Relaxed structures from a DFT study of an N vacancy near the interface of Si3N4 on Si(111)

They can include metastable forms and reference structures, such as a clean host or a free molecule. Learned potentials proposed many of the starting structures, and made any amorphous part.

A periodic cell (H25N82Si172, charge -1), relaxed in r2SCAN:
279
Lattice="11.5491 0 0 0 13.3358 0 -0.9832 0.6514 26.3475" pbc="T T T"
Si 7.426 6.563 0.438
Si 11.174 6.748 0.467
Si 1.596 3.414 0.565
Si 3.644 6.933 0.604
Si 1.865 10.184 0.649
Si 0.097 0.109 0.692
Si 5.31 3.624 0.674
Si 5.753 10.261 0.721
Si 3.701 0.235 0.752
Si 9.413 3.433 0.825
Si 9.37 10.254 0.897
Si 7.668 0.232 1.051
Si 1.662 5.716 1.225
Si 11.37 9.038 1.253
Si 7.523 8.881 1.381
Si 3.76 9.109 1.446
Si 7.342 2.517 1.529
Si 5.48 5.769 1.532
Si 11.336 2.311 1.574
Si 3.53 2.416 1.56
Si 9.36 5.679 1.553
Si 1.882 12.339 1.619
Si 5.647 12.459 1.565
Si 9.617 12.447 1.686
Si 1.706 5.715 3.675
Si 11.38 9.033 3.708
Si 7.499 8.993 3.782
Si 3.688 9.065 3.811
Si 11.318 2.331 3.912
Si 3.624 2.395 3.896
Si 7.455 2.434 3.882
Si 5.558 5.75 3.888
Si 9.392 5.721 3.893
Si 1.777 12.371 3.943
Si 5.594 12.428 3.896
Si 9.511 12.4 3.989
Si 1.738 7.92 4.543
Si 3.605 4.625 4.623
Si 11.348 4.592 4.586
Si 9.45 7.954 4.6
Si 7.519 11.258 4.586
Si 1.716 1.272 4.706
Si 5.557 1.31 4.695
Si 9.371 1.292 4.721
Si 7.467 4.627 4.693
Si 5.574 7.959 4.666
Si -0.145 11.226 4.665
Si 3.701 11.264 4.66
Si 1.73 7.919 6.929
Si 5.563 1.297 7.045
Si -0.227 4.588 6.968
Si 3.622 4.605 7.009
Si 7.479 4.615 7.039
Si 9.417 7.939 6.966
Si 5.554 7.958 7.021
Si -0.189 11.275 7.006
Si 3.667 11.27 6.986
Si 7.476 11.28 6.964
Si 1.711 1.282 7.057
Si 9.371 1.276 7.071
Si -0.202 6.81 7.73
Si 1.735 10.152 7.712
Si 9.403 10.17 7.707
Si 1.683 3.513 7.833
Si 9.39 3.491 7.846
Si 3.638 6.812 7.795
Si 7.472 6.839 7.781
Si 5.565 10.182 7.811
Si -0.226 13.517 7.822
Si 3.649 13.484 7.782
Si 5.564 3.517 7.856
Si 7.444 13.488 7.863
Si 1.715 10.179 10.033
Si 9.38 10.17 10.027
Si -0.213 6.805 10.086
Si 7.434 6.824 10.134
Si 3.652 13.47 10.121
Si 1.662 3.518 10.213
Si 5.586 3.509 10.245
Si 9.362 3.471 10.227
Si 3.644 6.784 10.164
Si 5.532 10.185 10.17
Si -0.234 13.549 10.194
Si 7.422 13.481 10.256
Si -0.226 9.066 10.704
Si 3.625 2.362 10.838
Si 3.582 9.023 10.832
Si 7.473 9.058 10.841
Si 9.371 5.731 10.862
Si 1.712 12.395 10.866
Si 9.394 12.36 10.869
Si 1.699 5.751 11.007
Si -0.264 2.438 11.106
Si 5.559 5.721 11.11
Si 5.49 12.364 11.112
Si 7.459 2.346 11.165
Si -0.273 9.076 12.992
Si 3.592 2.352 13.139
Si 3.476 9.043 13.146
Si 9.344 5.802 13.183
Si 7.4 9.08 13.156
Si 9.384 12.343 13.189
Si 1.67 12.45 13.202
Si 1.767 5.804 13.402
Si -0.306 2.569 13.54
Si 7.456 2.306 13.65
Si 5.573 5.73 13.56
Si 5.399 12.319 13.557
Si 9.364 8.047 13.865
Si -0.201 11.251 13.88
Si 1.648 1.358 14.027
Si 5.433 8.091 14.003
Si 7.453 11.249 14.015
Si 3.618 4.472 14.12
Si 1.525 8.062 14.078
Si -0.266 5.033 14.197
Si 3.381 11.122 14.167
Si 9.519 1.067 14.277
Si 7.611 4.664 14.336
Si 5.287 1.209 14.355
H 7.648 11.056 15.485
N 9.672 8.23 15.582
N 5.385 8.713 15.621
N 0.141 11.227 15.622
N 1.912 1.44 15.741
N 3.474 3.871 15.724
H 7.002 2.173 15.799
N -0.568 5.875 15.81
N 1.026 8.433 15.8
N 2.983 10.457 15.805
N 9.818 13.571 15.829
N 8.038 4.843 16.038
H 9.355 9.121 15.954
N 4.731 1.227 16.084
H 6.139 8.38 16.219
Si 3.289 2.23 16.341
Si -0.438 7.616 16.31
Si 1.316 10.111 16.328
H 1.495 0.755 16.375
H -0.354 3.181 16.596
Si 9.677 5.021 16.619
Si 4.281 9.571 16.618
Si -0.608 12.397 16.649
N 7.09 2.272 16.81
N 10.217 3.385 16.766
Si 8.73 13.344 17.169
Si 7.048 3.965 17.264
Si 3.956 4.383 17.323
N 7 13.021 17.282
Si 5.895 1.163 17.399
N 5.567 4.628 17.521
H 3.149 7.644 17.484
H 8.174 7.851 17.515
N 9.638 11.892 17.631
H 3.47 12.43 17.587
H 1.896 5.342 17.719
N 5.178 10.577 17.674
N 0.608 13.055 17.742
N 3.618 8.501 17.766
N 3.19 2.847 17.928
N 10.825 8.149 18.039
N 0.976 10.4 18.031
N 2.83 5.487 18.085
Si 6.556 11.524 18.059
H 0.267 0.564 18.198
Si 9.607 2.717 18.215
N 9.572 5.81 18.152
N 9.372 1.041 18.375
Si 9.256 7.433 18.398
N 7.807 10.381 18.511
N 3.175 12.16 18.521
N 8.16 3.634 18.607
Si 1.512 11.945 18.736
H 10.162 5.403 18.872
N 5.061 1.425 19.032
H 0.171 3.472 19.037
Si 0.074 9.322 19.038
Si 9.221 11.211 19.113
Si 4.392 11.126 19.17
N -0.617 2.909 19.327
N 6.087 8.126 19.314
Si 4.383 8.352 19.28
H 7.346 1.137 19.497
Si 3.672 2.54 19.512
N 5.8 12.063 19.508
Si 7.296 9.27 19.65
Si 3.005 5.539 19.802
Si 8.684 0.682 19.895
N 8.439 7.802 19.976
N 10.331 10.156 19.978
H 1.624 1.579 20.062
Si 7.803 4.208 20.143
N 3.643 7.1 20.115
Si 5.474 13.576 20.184
N 4.028 4.145 20.281
N 6.612 5.441 20.264
N 4.09 9.781 20.255
N 8.581 12.341 20.273
Si 6.783 7.044 20.433
N 1.155 8.952 20.361
N 1.47 11.969 20.472
N 2.365 1.998 20.621
N 1.517 6.023 20.711
H 9.03 7.908 20.811
Si 10.425 3.154 20.92
N 9.304 4.501 20.949
Si 2.162 7.625 20.877
N 9.185 1.828 21.103
N 6.734 3.242 21.111
Si 5.494 4.432 21.182
N 7.167 9.969 21.18
Si 1.346 10.455 21.348
N 4.279 13.059 21.364
N 6.586 0.632 21.487
Si 7.74 11.57 21.686
Si 2.704 12.495 21.738
N 0.373 3.724 21.753
Si 10.214 10.095 21.756
Si 7.578 1.989 21.853
Si 3.753 9.598 22.04
Si 0.69 5.386 22.104
N 6.386 7.433 22.063
Si 1.684 2.577 22.204
N 2.712 10.862 22.312
N 2.752 8.187 22.393
Si 6.566 9.026 22.514
N 0.141 10.449 22.5
Si 9.369 4.996 22.574
N -0.821 6.074 22.63
N 9.118 11.153 22.562
Si 5.532 13.186 22.564
N 9.64 8.678 22.708
N 5.185 5.034 22.816
N 6.548 11.922 22.99
N 5.063 9.608 23.074
N 3.208 2.813 23.186
N 8.042 5.806 23.221
N 2.359 13.366 23.154
N 0.581 1.756 23.287
Si 6.386 6.216 23.328
N 1.756 5.782 23.424
N 7.769 2.154 23.521
Si 10.522 7.464 23.628
Si 2.019 7.469 23.797
Si 8.925 9.902 23.76
N 5.073 0.768 23.889
Si 3.425 1.203 23.922
Si 4.291 3.985 23.953
N 7.295 9.554 24.04
Si 9.05 3.243 24.137
N 0.469 8.208 24.106
Si 5.962 10.698 24.065
H 1.416 5.238 24.239
Si 0.222 9.943 24.154
Si 1.132 13.871 24.382
Si 6.405 1.727 24.487
Si -0.388 2.459 24.58
N 5.531 3.113 24.84
Si 8.292 5.984 24.919
N 10.201 10.183 24.869
H 3.937 7.941 24.998
H 2.139 11.039 24.965
N 6.645 6.629 25.084
N 9.655 7.063 25.126
H 6.161 3.84 25.178
N 2.974 7.691 25.207
N 1.164 10.905 25.221
H 10.155 11.127 25.239
H 4.996 12.326 25.238
N 0.386 3.761 25.287
N -0.328 0.806 25.361
N 2.535 0.941 25.378
N 8.483 4.325 25.43
N 3.841 4.784 25.391
H 3.351 5.667 25.354
N 5.097 11.319 25.376
H 7.914 13.644 25.448
N 7.125 0.872 25.732
H 8.169 11.259 25.805

A periodic cell (H25N82Si172, net moment 1 μB), relaxed in r2SCAN:
279
Lattice="11.5491 0 0 0 13.3358 0 -0.9832 0.6514 26.3475" pbc="T T T"
Si 7.432 6.564 0.428
Si 11.176 6.745 0.458
Si 1.587 3.417 0.577
Si 5.302 3.634 0.647
Si 3.655 6.932 0.592
Si 1.866 10.17 0.638
Si 0.089 0.082 0.681
Si 3.685 0.218 0.743
Si 5.752 10.259 0.716
Si 9.42 3.444 0.826
Si 9.37 10.242 0.891
Si 7.666 0.227 1.05
Si 1.677 5.724 1.228
Si 11.377 9.033 1.254
Si 7.524 8.88 1.387
Si 3.769 9.106 1.449
Si 7.354 2.507 1.546
Si 5.497 5.77 1.533
Si 11.337 2.275 1.586
Si 3.556 2.395 1.569
Si 9.37 5.685 1.558
Si 1.883 12.319 1.623
Si 5.649 12.456 1.571
Si 9.616 12.43 1.69
Si 1.708 5.715 3.679
Si 11.38 9.031 3.708
Si 7.498 8.992 3.786
Si 3.688 9.064 3.812
Si 11.317 2.329 3.921
Si 3.624 2.397 3.904
Si 7.457 2.438 3.894
Si 5.561 5.75 3.888
Si 9.394 5.726 3.897
Si 1.771 12.369 3.945
Si 5.589 12.427 3.9
Si 9.506 12.398 3.993
Si 1.739 7.923 4.547
Si 3.609 4.63 4.63
Si 11.35 4.594 4.589
Si 9.452 7.957 4.606
Si 7.517 11.256 4.594
Si 1.718 1.269 4.713
Si 5.562 1.308 4.703
Si 9.372 1.288 4.732
Si 7.472 4.632 4.702
Si 5.576 7.96 4.671
Si -0.147 11.223 4.67
Si 3.7 11.262 4.665
Si 1.73 7.918 6.933
Si -0.226 4.589 6.972
Si 3.623 4.606 7.015
Si 7.479 4.617 7.046
Si 9.417 7.941 6.971
Si 5.554 7.958 7.025
Si -0.191 11.276 7.011
Si 3.664 11.271 6.99
Si 7.474 11.281 6.97
Si 1.712 1.282 7.064
Si 5.561 1.3 7.052
Si 9.371 1.277 7.08
Si -0.202 6.812 7.734
Si 1.735 10.152 7.715
Si 9.403 10.171 7.712
Si 1.685 3.515 7.838
Si 3.638 6.814 7.8
Si 7.472 6.842 7.787
Si 5.564 10.183 7.816
Si -0.225 13.517 7.828
Si 3.65 13.484 7.788
Si 5.565 3.52 7.863
Si 9.392 3.493 7.851
Si 7.444 13.489 7.868
Si 1.713 10.181 10.036
Si 9.378 10.173 10.032
Si -0.214 6.806 10.089
Si 7.433 6.827 10.139
Si 3.652 13.472 10.126
Si 1.662 3.52 10.217
Si 9.362 3.473 10.231
Si 3.644 6.786 10.168
Si 5.53 10.187 10.174
Si -0.235 13.551 10.199
Si 5.585 3.512 10.251
Si 7.42 13.485 10.261
Si -0.226 9.068 10.706
Si 3.624 2.365 10.841
Si 3.582 9.026 10.834
Si 7.473 9.061 10.844
Si 9.371 5.733 10.865
Si 1.712 12.397 10.868
Si 9.394 12.363 10.872
Si 1.699 5.753 11.009
Si -0.264 2.441 11.109
Si 5.559 5.724 11.114
Si 5.49 12.366 11.116
Si 7.459 2.349 11.169
Si -0.275 9.077 12.994
Si 3.591 2.353 13.14
Si 3.475 9.046 13.148
Si 9.343 5.804 13.185
Si 7.399 9.083 13.158
Si 9.382 12.346 13.192
Si 1.669 12.451 13.203
Si 1.767 5.806 13.403
Si -0.307 2.572 13.542
Si 5.573 5.733 13.564
Si 5.398 12.321 13.559
Si 7.455 2.308 13.652
Si 9.362 8.049 13.867
Si -0.202 11.253 13.88
Si 1.646 1.36 14.027
Si 5.432 8.094 14.004
Si 7.452 11.251 14.018
Si 3.619 4.473 14.121
Si 1.524 8.063 14.078
Si -0.266 5.035 14.196
Si 3.381 11.125 14.168
Si 9.519 1.07 14.278
Si 7.61 4.666 14.337
Si 5.287 1.211 14.355
H 7.647 11.057 15.488
N 9.672 8.233 15.583
N 5.388 8.718 15.62
N 0.14 11.228 15.622
N 1.909 1.44 15.74
N 3.475 3.869 15.724
H 7.006 2.168 15.798
N -0.568 5.875 15.808
N 1.026 8.433 15.799
N 2.983 10.459 15.805
N 9.816 13.572 15.83
N 8.037 4.842 16.039
H 9.359 9.126 15.954
N 4.731 1.226 16.084
H 6.147 8.392 16.216
Si 3.288 2.228 16.341
Si -0.438 7.616 16.308
Si 1.316 10.112 16.327
H 1.488 0.757 16.375
H -0.351 3.18 16.593
Si 9.678 5.02 16.616
Si 4.281 9.573 16.616
Si -0.609 12.398 16.648
N 7.092 2.269 16.81
N 10.22 3.385 16.764
Si 8.728 13.345 17.169
Si 7.049 3.962 17.262
Si 3.957 4.38 17.322
N 6.998 13.021 17.286
Si 5.895 1.162 17.397
N 5.567 4.621 17.527
H 3.148 7.645 17.48
H 8.169 7.846 17.511
N 9.636 11.892 17.629
H 3.471 12.435 17.59
H 1.897 5.34 17.714
N 5.177 10.577 17.676
N 0.606 13.056 17.743
N 3.617 8.501 17.763
N 3.188 2.844 17.928
N 10.824 8.149 18.038
N 0.977 10.4 18.031
N 2.831 5.486 18.083
Si 6.555 11.524 18.061
H 0.263 0.563 18.2
Si 9.61 2.716 18.211
N 9.575 5.808 18.15
N 9.372 1.04 18.377
Si 9.255 7.432 18.391
N 7.806 10.381 18.511
N 3.175 12.162 18.523
N 8.163 3.632 18.605
Si 1.511 11.946 18.733
H 10.192 5.417 18.855
N 5.062 1.425 19.034
H 0.175 3.467 19.033
Si 0.073 9.322 19.034
Si 9.221 11.211 19.11
Si 4.391 11.126 19.168
N -0.614 2.907 19.326
N 6.086 8.125 19.313
Si 4.382 8.351 19.276
H 7.349 1.142 19.51
Si 3.673 2.536 19.509
N 5.799 12.061 19.513
Si 7.295 9.27 19.648
Si 3.006 5.537 19.797
Si 8.688 0.68 19.896
N 8.438 7.801 19.972
N 10.33 10.156 19.977
H 1.619 1.584 20.056
Si 7.803 4.208 20.138
N 3.644 7.098 20.113
Si 5.473 13.575 20.186
N 4.025 4.142 20.282
N 6.613 5.44 20.263
N 4.088 9.78 20.253
N 8.581 12.34 20.274
Si 6.785 7.044 20.428
N 1.153 8.951 20.36
N 1.471 11.968 20.471
N 2.362 1.994 20.621
N 1.517 6.021 20.709
H 9.031 7.907 20.805
Si 10.426 3.151 20.916
N 9.305 4.497 20.949
Si 2.162 7.625 20.871
N 9.189 1.825 21.11
N 6.736 3.241 21.109
Si 5.495 4.43 21.173
N 7.167 9.967 21.18
Si 1.346 10.453 21.343
N 4.277 13.062 21.369
N 6.582 0.634 21.495
Si 7.738 11.569 21.683
Si 2.704 12.489 21.732
Si 7.578 1.988 21.848
N 0.371 3.721 21.759
Si 10.212 10.098 21.751
Si 3.754 9.597 22.033
Si 0.693 5.384 22.098
N 6.391 7.428 22.062
Si 1.682 2.574 22.195
N 2.711 10.858 22.312
N 2.754 8.186 22.388
Si 6.566 9.023 22.511
N 0.139 10.452 22.497
Si 9.373 5 22.565
N -0.817 6.072 22.632
N 9.116 11.153 22.563
Si 5.529 13.185 22.567
N 9.641 8.677 22.707
N 5.185 5.028 22.813
N 6.546 11.921 22.993
N 5.062 9.603 23.074
N 3.2 2.81 23.189
N 8.042 5.793 23.222
N 2.358 13.357 23.153
N 0.581 1.748 23.286
Si 6.386 6.212 23.32
N 1.758 5.785 23.422
N 7.76 2.168 23.522
Si 10.526 7.467 23.622
Si 2.021 7.475 23.788
Si 8.924 9.901 23.757
N 5.069 0.767 23.897
Si 3.419 1.2 23.918
Si 4.284 3.986 23.943
N 7.294 9.55 24.041
Si 9.039 3.25 24.131
N 0.471 8.21 24.105
Si 0.22 9.946 24.146
Si 5.961 10.693 24.062
H 1.421 5.254 24.241
Si 1.129 13.85 24.37
Si 6.397 1.733 24.489
Si -0.404 2.424 24.569
N 5.519 3.118 24.853
Si 8.294 5.985 24.915
N 10.201 10.183 24.868
H 3.928 7.996 24.988
H 2.14 11.041 24.957
N 6.647 6.624 25.082
N 9.66 7.059 25.123
H 6.154 3.849 25.171
N 2.981 7.694 25.2
N 1.165 10.91 25.215
H 10.154 11.13 25.23
H 4.987 12.321 25.231
N 0.366 3.724 25.309
H 3.382 5.703 25.327
N -0.342 0.781 25.351
N 2.522 0.94 25.376
N 8.494 4.329 25.435
N 3.821 4.792 25.376
N 5.097 11.316 25.376
H 7.888 13.625 25.438
N 7.129 0.887 25.735
H 8.169 11.253 25.803

A periodic cell (H25N82Si172, charge +1), relaxed in HSE06:
279
Lattice="11.5491 0 0 0 13.3358 0 -0.9832 0.6514 26.3475" pbc="T T T"
Si 7.549 6.45 0.396
Si 11.238 6.683 0.435
Si 1.611 3.363 0.478
Si 3.689 6.905 0.593
Si 5.324 3.595 0.69
Si 1.853 10.186 0.667
Si 5.745 10.203 0.738
Si 3.563 0.183 0.792
Si 11.306 0.255 0.766
Si 9.44 3.389 0.832
Si 9.374 10.221 0.929
Si 7.565 0.19 1.118
Si 1.707 5.666 1.187
Si 11.381 8.997 1.252
Si 7.535 8.819 1.363
Si 7.342 2.492 1.527
Si 9.427 5.633 1.536
Si 5.54 5.749 1.506
Si 3.741 9.088 1.464
Si 1.656 12.379 1.531
Si 3.519 2.387 1.551
Si 5.542 12.406 1.563
Si 11.346 2.38 1.692
Si 9.483 12.403 1.804
Si 1.712 5.685 3.667
Si 11.366 9.008 3.708
Si 3.676 9.049 3.822
Si 7.49 8.969 3.774
Si 3.586 2.391 3.899
Si 7.442 2.428 3.886
Si 5.569 5.742 3.874
Si 9.404 5.702 3.886
Si 1.68 12.387 3.891
Si 5.531 12.411 3.899
Si 11.327 2.382 4.006
Si 9.459 12.383 4.084
Si 1.728 7.9 4.534
Si 3.612 4.619 4.619
Si 11.353 4.624 4.646
Si 9.437 7.936 4.6
Si 7.459 11.234 4.6
Si 3.617 11.264 4.63
Si 1.697 1.261 4.734
Si 5.53 1.3 4.678
Si 9.358 1.302 4.737
Si 7.471 4.621 4.693
Si 5.566 7.947 4.669
Si 11.367 11.201 4.684
Si 1.71 7.902 6.929
Si 5.535 1.287 7.035
Si -0.237 4.602 7.013
Si 3.61 4.595 7.009
Si 7.467 4.608 7.042
Si 5.537 7.945 7.025
Si 9.399 7.928 6.969
Si -0.218 11.259 7.024
Si 3.613 11.263 6.974
Si 7.432 11.262 6.976
Si 1.691 1.269 7.081
Si 9.351 1.279 7.088
Si 1.7 10.132 7.729
Si 9.369 10.158 7.712
Si 1.671 3.506 7.843
Si 5.549 3.505 7.848
Si -0.22 6.819 7.756
Si 3.619 6.801 7.792
Si 7.456 6.831 7.785
Si 5.519 10.17 7.812
Si -0.252 13.505 7.832
Si 3.626 13.469 7.788
Si 9.376 3.493 7.864
Si 7.418 13.478 7.854
Si 9.35 10.16 10.038
Si -0.235 6.806 10.106
Si 7.418 6.817 10.137
Si 1.675 10.161 10.057
Si 3.625 13.456 10.126
Si 1.642 3.509 10.222
Si 5.566 3.495 10.236
Si 9.344 3.47 10.243
Si 3.62 6.772 10.161
Si 5.499 10.168 10.178
Si -0.261 13.538 10.206
Si 7.395 13.469 10.249
Si -0.268 9.055 10.749
Si 3.604 2.351 10.832
Si 3.55 9.008 10.834
Si 9.354 5.732 10.878
Si 7.451 9.046 10.858
Si 1.684 12.382 10.875
Si 9.365 12.351 10.877
Si 1.676 5.743 11.009
Si -0.285 2.428 11.114
Si 5.54 5.709 11.088
Si 5.464 12.351 11.107
Si 7.44 2.333 11.152
Si -0.32 9.054 13.048
Si 3.572 2.349 13.132
Si 3.443 9.019 13.147
Si 9.335 5.806 13.201
Si 7.392 9.064 13.183
Si 9.355 12.327 13.202
Si 1.638 12.441 13.215
Si 1.744 5.792 13.402
Si 5.562 5.717 13.525
Si 5.367 12.311 13.544
Si 7.445 2.287 13.626
Si -0.324 2.555 13.551
Si -0.231 11.236 13.896
Si 1.635 1.355 14.035
Si 9.335 8.025 13.982
Si 5.412 8.069 13.976
Si 7.415 11.241 14.019
Si 3.607 4.475 14.093
Si 1.493 8.041 14.097
Si -0.281 5.015 14.212
Si 3.351 11.102 14.151
Si 9.507 1.044 14.291
Si 5.277 1.209 14.328
Si 7.597 4.646 14.301
H 7.591 11.055 15.498
N 5.355 8.661 15.606
N 0.101 11.195 15.643
N 1.909 1.455 15.748
N 3.483 3.889 15.706
N 9.619 8.164 15.728
H 7.038 2.176 15.761
N -0.576 5.854 15.83
N 0.998 8.406 15.828
N 2.957 10.426 15.801
N 9.808 13.545 15.856
N 8.02 4.84 16
N 4.725 1.24 16.06
H 9.303 9.052 16.104
H 6.102 8.314 16.201
Si 3.295 2.251 16.314
Si 1.286 10.085 16.323
H 1.46 0.806 16.393
Si -0.44 7.567 16.381
H -0.389 3.197 16.615
Si 9.641 5.029 16.607
Si 4.273 9.555 16.575
Si 10.891 12.348 16.672
N 7.086 2.303 16.769
N 10.184 3.394 16.794
Si 7.034 3.986 17.218
N 7.003 13.086 17.206
Si 8.733 13.357 17.19
Si 5.895 1.208 17.349
Si 3.972 4.404 17.292
N 5.572 4.663 17.522
H 3.191 7.648 17.511
H 3.398 12.428 17.461
N 5.186 10.618 17.589
H 1.929 5.407 17.731
N 9.571 11.864 17.677
N 3.68 8.498 17.785
N 0.547 13.038 17.755
N 3.231 2.871 17.905
Si 6.582 11.585 17.911
N 0.971 10.396 18.034
N 2.872 5.514 18.083
N 9.506 5.809 18.141
H 8.331 8.194 18.124
H 0.188 0.534 18.214
Si 9.578 2.728 18.234
N -0.591 8.04 18.163
N 9.36 1.047 18.416
N 3.147 12.197 18.418
N 8.103 3.622 18.592
N 7.661 10.425 18.605
Si 9.406 7.385 18.663
Si 1.494 11.949 18.701
H 9.763 5.211 18.917
N 5.115 1.446 19.016
H 0.079 3.601 19.039
Si 4.396 11.228 19.035
Si 0.113 9.322 19.071
Si 9.133 11.157 19.161
Si 4.481 8.281 19.255
N -0.64 2.971 19.365
N 6.203 8.152 19.405
N 5.841 12.091 19.402
H 7.32 1.069 19.51
Si 3.742 2.563 19.467
Si 3.062 5.54 19.788
Si 6.541 9.797 19.774
Si 8.684 0.683 19.936
H 1.609 1.742 19.973
N 10.311 10.116 20.015
Si 7.703 4.201 20.108
N 3.694 7.11 20.139
N 4.455 9.84 20.184
Si 5.612 13.611 20.161
N 4.06 4.153 20.289
N 6.568 5.48 20.302
N 8.592 12.346 20.346
N 1.26 9.009 20.364
N 1.559 11.97 20.435
N 2.409 2.017 20.535
Si 6.893 7.079 20.51
N 8.734 7.227 20.465
N 1.566 6.034 20.664
N 9.222 4.595 20.821
Si 10.293 3.275 20.906
Si 2.212 7.647 20.871
H 8.923 8.117 20.943
N 9.16 1.905 21.101
N 6.742 3.261 21.195
Si 5.493 4.454 21.227
N 7.235 9.984 21.287
N 4.426 12.973 21.27
Si 1.405 10.49 21.36
N 6.618 0.675 21.548
Si 2.825 12.519 21.615
Si 9.258 5.972 21.763
Si 10.241 10.15 21.804
Si 7.801 11.611 21.784
Si 7.621 2.022 21.944
N 0.004 3.954 21.958
Si 0.655 5.54 22.026
Si 3.839 9.611 22.091
N 6.504 7.419 22.167
Si 2.099 1.936 22.256
N -0.768 6.466 22.326
N 2.818 10.906 22.262
N 2.803 8.226 22.389
N 0.196 10.49 22.506
Si 6.661 9.011 22.627
N 9.18 11.231 22.643
Si 5.541 13.184 22.578
N 9.644 8.78 22.812
N 2.498 13.661 22.798
N 5.257 5.009 22.869
N 6.584 11.951 23.043
N 8.231 5.686 23.102
N 5.134 9.598 23.122
N 0.605 1.861 23.189
N 3.362 2.701 23.258
Si 6.548 6.121 23.348
N 1.659 5.884 23.391
Si -0.251 3.308 23.539
N 7.915 1.941 23.623
Si 10.601 7.572 23.637
Si 2.044 7.532 23.809
Si 8.97 10.005 23.854
N 5.044 0.626 24.012
Si 3.381 1.099 24.044
Si 4.424 3.889 23.982
N 0.529 8.302 24.129
N 7.347 9.602 24.129
Si 5.999 10.723 24.115
H 1.647 5.227 24.168
Si 0.274 10.026 24.181
Si 6.456 1.584 24.545
Si 9.322 2.6 24.515
N 5.679 3.034 24.821
Si 8.555 5.717 24.802
Si 0.679 1.68 24.914
N 10.263 10.247 24.93
H 3.975 7.954 24.991
H 2.123 11.246 25.011
N 0.594 3.488 25.119
N 6.901 6.399 25.082
N 9.843 6.883 25.07
H 6.333 3.736 25.159
N 3.035 7.635 25.195
H 3.53 5.644 25.307
N 1.212 10.9 25.276
H 5.015 12.312 25.283
N 2.252 1.011 25.396
N 10.465 1.355 25.386
N 8.744 4.063 25.417
N 3.912 4.708 25.383
H 10.235 11.165 25.355
N 5.095 11.304 25.406
H 7.756 13.355 25.568
N 7.158 0.79 25.833
H 8.204 11.284 25.841
